Relaxed structures from a DFT study of interstitial F in amorphous In-Ga-Zn oxide (In:Ga:Zn = 5:1:3)

They can include metastable forms and reference structures, such as a clean host or a free molecule. Learned potentials proposed many of the starting structures, and made any amorphous part.

A periodic cell (FGa8In40O96Zn24, charge -1), relaxed in r2SCAN:
169
Lattice="12.8931 0 0 0 12.8931 0 0 0 12.8931" pbc="T T T"
O 4.173 10.047 0.149
O 7.265 10.88 0.132
O 7.633 3.11 0.154
O 5.851 7.924 0.344
Zn 9.262 1.959 0.391
O 12.021 8.337 0.484
F 12.261 0.071 0.572
In 1.486 4.753 0.692
O 4.26 2.625 0.936
O 8.948 8.466 0.937
In 6.227 1.645 0.986
O 12.458 2.93 1.043
O 3.345 5.842 0.968
In 3.831 7.887 1.173
Zn 0.58 7.677 1.442
O 8.249 0.669 1.459
O 9.608 5.607 1.541
Zn 0.891 11.833 1.526
O 6.196 5.463 1.676
O 12.727 5.778 1.657
Zn 7.117 8.84 1.689
In 10.834 9.775 1.699
Zn 4.458 11.233 1.683
In 7.965 4.267 1.926
O 5.479 12.833 1.91
Zn 2.845 1.885 2.073
O 9.66 2.901 2.116
In 7.5 11.692 2.111
In 4.424 4.384 2.196
In 11.213 4.347 2.294
Ga 9.383 7.23 2.272
O 1.309 0.744 2.413
Ga 12.546 1.628 2.389
O 2.319 3.756 2.375
O 2.037 8.076 2.53
O 5.991 10.201 2.538
O 2.663 11.181 2.519
O 12.568 10.697 2.582
O 6.418 2.9 2.838
O 9.264 10.667 2.822
O 11.22 0.519 2.976
O 4.682 7.879 3.111
O 10.731 8.079 3.207
O 7.888 7.781 3.253
In 9.229 1.149 3.407
In 6.226 6.536 3.619
O 12.432 3.038 3.691
In 1.436 9.817 3.695
O 3.787 1.464 3.761
Zn 1.189 4.132 3.841
O 7.757 5.08 3.949
Zn 5.534 0.454 4.002
O 7.403 12.848 4
In 2.654 12.583 4.126
O 4.474 5.314 4.167
O 10.747 5.381 4.186
In 2.935 7.027 4.239
Zn 9.316 9.287 4.324
In 5.147 9.668 4.403
In 11.638 11.903 4.387
In 12.169 6.877 4.497
O 1.153 5.879 4.585
In 7.037 3.247 4.865
O 0.301 8.608 4.858
O 3.138 9.13 4.944
O 0.953 11.556 4.921
O 4.532 11.676 4.887
O 9.068 2.588 4.992
Zn 8.898 6.058 5.116
O 7.231 9.938 5.184
O 9.751 12.838 5.203
O 10.725 10.257 5.314
Zn 10.391 3.969 5.457
Zn 0.049 2.381 5.611
O 1.717 3.295 5.565
O 5.936 7.549 5.624
In 3.624 2.355 5.705
In 8.037 11.783 5.738
O 5.736 1.815 5.783
O 12.231 0.626 5.864
O 8.915 7.807 5.976
O 2.8 0.47 6.14
O 6.685 4.562 6.446
O 3.104 6.689 6.384
Ga 7.272 8.565 6.421
In 5.02 5.827 6.505
In 12.114 9.292 6.513
Zn 1.982 5.028 6.583
O 11.771 7.103 6.614
In 10.262 1.29 6.699
O 11.516 3.094 6.79
O 9.457 5.104 6.791
Zn 2.83 8.623 6.816
In 0.924 12.569 6.892
O 3.85 3.987 6.978
In 4.174 11.88 7.075
O 6.382 12.094 7.106
O 4.232 9.761 7.639
O 1.101 8.711 7.705
O 12.465 11.093 7.656
O 8.979 11.549 7.674
In 6.465 1.28 7.776
O 8.52 1.973 7.75
In 9.908 7.064 7.753
In 7.985 4.247 8.057
O 1.099 1.376 8.234
Zn 11.887 4.296 8.206
O 0.861 5.171 8.205
O 7.19 9.108 8.151
O 2.28 11.698 8.262
O 10.898 8.881 8.449
O 4.556 0.623 8.499
In 12.873 7.09 8.501
O 5.193 5.727 8.625
O 10.945 0.807 8.739
Ga 4.623 3.968 8.664
In 10.658 11.01 8.74
In 7.282 11.151 8.844
O 6.232 3.129 8.982
O 8.337 6.307 9.006
Zn 2.81 1.18 9.076
O 11.168 5.846 9.083
In 1.032 10.252 9.156
Ga 12.556 1.516 9.282
Ga 4.391 9.637 9.437
O 7.199 0.295 9.638
Zn 7.19 7.776 9.586
O 3.254 3.255 9.671
In 9.098 1.205 9.81
O 12.515 3.286 9.888
O 8.737 3.505 10.024
In 1.511 4.452 10.163
O 2.648 6.287 10.238
O 5.532 10.979 10.179
Zn 4.556 6.348 10.329
O 0.343 8.222 10.3
O 5.257 8.202 10.304
Zn 5.285 0.234 10.428
O 2.768 9.805 10.356
O 12.215 10.803 10.387
O 9.567 11.875 10.428
In 9.669 5.398 10.629
O 3.273 0.756 11.004
O 12.844 0.836 11.017
O 7.889 9.093 10.972
In 6.902 3.591 11.122
Ga 1.566 7.265 11.306
O 10.422 7.277 11.446
In 11.574 9.01 11.403
O 5.145 4.742 11.49
Zn 1.641 0.109 11.584
O 10.243 1.422 11.72
O 5.753 1.764 11.663
In 3.838 2.77 11.735
O 7.801 5.881 11.714
In 11.311 12.347 11.676
In 11.972 2.795 11.924
O 0.569 5.818 11.888
In 5.995 9.621 11.911
Zn 8.758 10.716 11.854
O 1.802 3.37 12.019
O 10.84 4.509 12.129
Zn 8.615 7.636 12.139
Ga 2.565 10.055 12.168
O 10.583 10.583 12.62
O 1.439 11.405 12.578
Zn 6.125 6.039 12.712
Zn 11.625 6.223 12.734
O 2.109 8.312 12.71

A periodic cell (FGa8In40O96Zn24, charge -1), relaxed in HSE06:
169
Lattice="12.8931 0 0 0 12.8931 0 0 0 12.8931" pbc="T T T"
O 4.173 10.044 0.145
O 7.265 10.858 0.14
O 7.632 3.11 0.166
Zn 9.247 1.94 0.401
O 5.84 7.915 0.355
O 12.037 8.369 0.501
F 12.215 0.049 0.575
In 1.442 4.747 0.665
O 3.274 5.899 0.941
O 8.959 8.459 0.943
In 6.245 1.654 1.023
O 4.3 2.671 0.974
O 12.431 2.927 1.003
In 3.822 7.921 1.174
Zn 0.588 7.663 1.443
O 8.268 0.635 1.464
Zn 0.89 11.844 1.54
O 9.583 5.58 1.576
O 12.698 5.771 1.613
O 6.18 5.399 1.69
Zn 7.118 8.833 1.699
In 10.838 9.782 1.701
Zn 4.458 11.244 1.677
O 5.485 12.842 1.911
In 7.969 4.224 1.974
Zn 2.857 1.908 2.092
O 9.684 2.885 2.117
In 4.326 4.483 2.132
In 7.502 11.681 2.114
O 2.284 3.773 2.338
In 11.206 4.347 2.3
Ga 9.379 7.221 2.265
O 1.302 0.766 2.385
Ga 12.536 1.636 2.366
O 2.038 8.11 2.53
O 5.985 10.207 2.538
O 2.667 11.194 2.543
O 12.562 10.706 2.591
O 9.252 10.632 2.813
O 6.609 2.764 2.892
O 11.221 0.539 3.007
O 4.682 7.883 3.107
O 7.871 7.739 3.235
O 10.726 8.068 3.204
In 9.213 1.149 3.413
In 6.205 6.516 3.612
O 12.447 3.053 3.66
In 1.428 9.831 3.703
O 3.782 1.463 3.773
Zn 1.197 4.153 3.841
Zn 5.556 0.465 4.007
O 7.724 5.068 3.975
O 7.419 12.81 4.003
O 4.433 5.322 4.112
In 2.666 12.585 4.14
O 10.756 5.391 4.186
In 2.934 7.047 4.235
Zn 9.363 9.28 4.324
In 5.134 9.691 4.387
In 11.646 11.929 4.403
O 1.148 5.917 4.534
In 12.167 6.888 4.504
In 7.067 3.226 4.904
O 0.287 8.625 4.854
O 3.143 9.13 4.944
O 0.956 11.577 4.913
O 4.521 11.681 4.902
O 9.095 2.581 5.005
Zn 8.887 6.081 5.089
O 7.182 9.941 5.199
O 9.743 12.843 5.231
O 10.751 10.275 5.308
Zn 10.385 3.995 5.47
Zn 0.038 2.399 5.582
O 1.721 3.311 5.56
O 5.96 7.49 5.625
In 3.622 2.352 5.704
In 8.039 11.769 5.745
O 5.732 1.811 5.793
O 12.241 0.638 5.877
O 8.917 7.829 5.959
O 2.795 0.482 6.145
O 3.116 6.678 6.367
Ga 7.261 8.556 6.407
O 6.654 4.516 6.476
In 5.024 5.82 6.518
In 12.114 9.294 6.512
Zn 2.003 5.021 6.61
O 11.771 7.101 6.604
In 10.265 1.317 6.691
O 11.522 3.115 6.785
O 9.411 5.117 6.773
Zn 2.835 8.62 6.821
In 0.92 12.567 6.894
O 3.851 3.976 6.978
In 4.161 11.874 7.078
O 6.379 12.101 7.101
In 9.904 7.052 7.723
O 1.089 8.694 7.703
O 4.237 9.756 7.656
O 12.448 11.091 7.663
O 8.961 11.49 7.682
In 6.457 1.27 7.781
O 8.51 1.965 7.75
In 7.975 4.245 8.064
O 7.17 9.098 8.135
Zn 11.921 4.287 8.227
O 0.872 5.192 8.231
O 2.268 11.631 8.191
O 1.109 1.327 8.275
O 10.899 8.864 8.411
O 4.555 0.599 8.508
In 12.845 7.095 8.503
O 5.19 5.716 8.624
O 10.938 0.857 8.73
Ga 4.636 3.959 8.658
In 10.644 10.965 8.736
In 7.248 11.137 8.818
O 6.226 3.106 8.989
O 8.342 6.317 8.988
Zn 2.839 1.241 9.098
O 11.152 5.843 9.059
In 1.025 10.239 9.137
Ga 12.558 1.508 9.295
Ga 4.388 9.636 9.451
O 7.208 0.277 9.631
Zn 7.195 7.789 9.584
O 3.271 3.266 9.677
In 9.095 1.186 9.788
O 12.548 3.277 9.905
O 8.712 3.523 10.017
In 1.533 4.459 10.179
O 5.54 10.967 10.187
O 2.666 6.279 10.263
Zn 4.571 6.336 10.336
O 0.346 8.209 10.295
O 5.252 8.204 10.318
Zn 5.291 0.232 10.437
O 2.759 9.834 10.353
O 12.223 10.78 10.385
O 9.596 11.87 10.415
In 9.646 5.427 10.606
O 3.27 0.785 11.024
O 12.82 0.832 11.03
O 7.887 9.104 10.968
In 6.905 3.556 11.13
Ga 1.577 7.268 11.302
O 10.453 7.295 11.433
In 11.613 9.017 11.436
O 5.182 4.733 11.502
Zn 1.634 0.139 11.601
O 10.211 1.415 11.702
O 5.757 1.756 11.686
O 7.819 5.932 11.695
In 11.307 12.334 11.663
In 3.869 2.78 11.757
In 11.894 2.794 11.903
O 0.572 5.818 11.865
In 6 9.606 11.918
Zn 8.759 10.719 11.853
O 1.866 3.4 12.021
O 10.815 4.523 12.079
Zn 8.651 7.668 12.129
Ga 2.564 10.069 12.164
O 10.586 10.581 12.617
O 1.469 11.431 12.596
Zn 6.184 6.03 12.737
Zn 11.63 6.211 12.698
O 2.107 8.329 12.695
